Relaxed crystal structures

LuPo (Fm-3m), relaxed in r2SCAN+rVV10:
{"group": "Fm-3m", "cell": {"a": 6.171}, "sites": [["Lu", "4a", 0, 0, 0], ["Po", "4b", 0.5, 0.5, 0.5]]}

AcI (Fm-3m), relaxed in r2SCAN:
{"group": "Fm-3m", "cell": {"a": 6.696}, "sites": [["Ac", "4a", 0, 0, 0], ["I", "4b", 0.5, 0.5, 0.5]]}

ThTl (Fm-3m), relaxed in r2SCAN:
{"group": "Fm-3m", "cell": {"a": 6.427}, "sites": [["Th", "4a", 0, 0, 0], ["Tl", "4b", 0.5, 0.5, 0.5]]}

TlBi (Fm-3m), relaxed in r2SCAN:
{"group": "Fm-3m", "cell": {"a": 6.374}, "sites": [["Tl", "4a", 0, 0, 0], ["Bi", "4b", 0.5, 0.5, 0.5]]}

HfPb (Fm-3m), relaxed in r2SCAN+rVV10:
{"group": "Fm-3m", "cell": {"a": 5.862}, "sites": [["Hf", "4a", 0, 0, 0], ["Pb", "4b", 0.5, 0.5, 0.5]]}

ZrPb (Fm-3m), relaxed in r2SCAN+rVV10:
{"group": "Fm-3m", "cell": {"a": 5.906}, "sites": [["Zr", "4a", 0, 0, 0], ["Pb", "4b", 0.5, 0.5, 0.5]]}
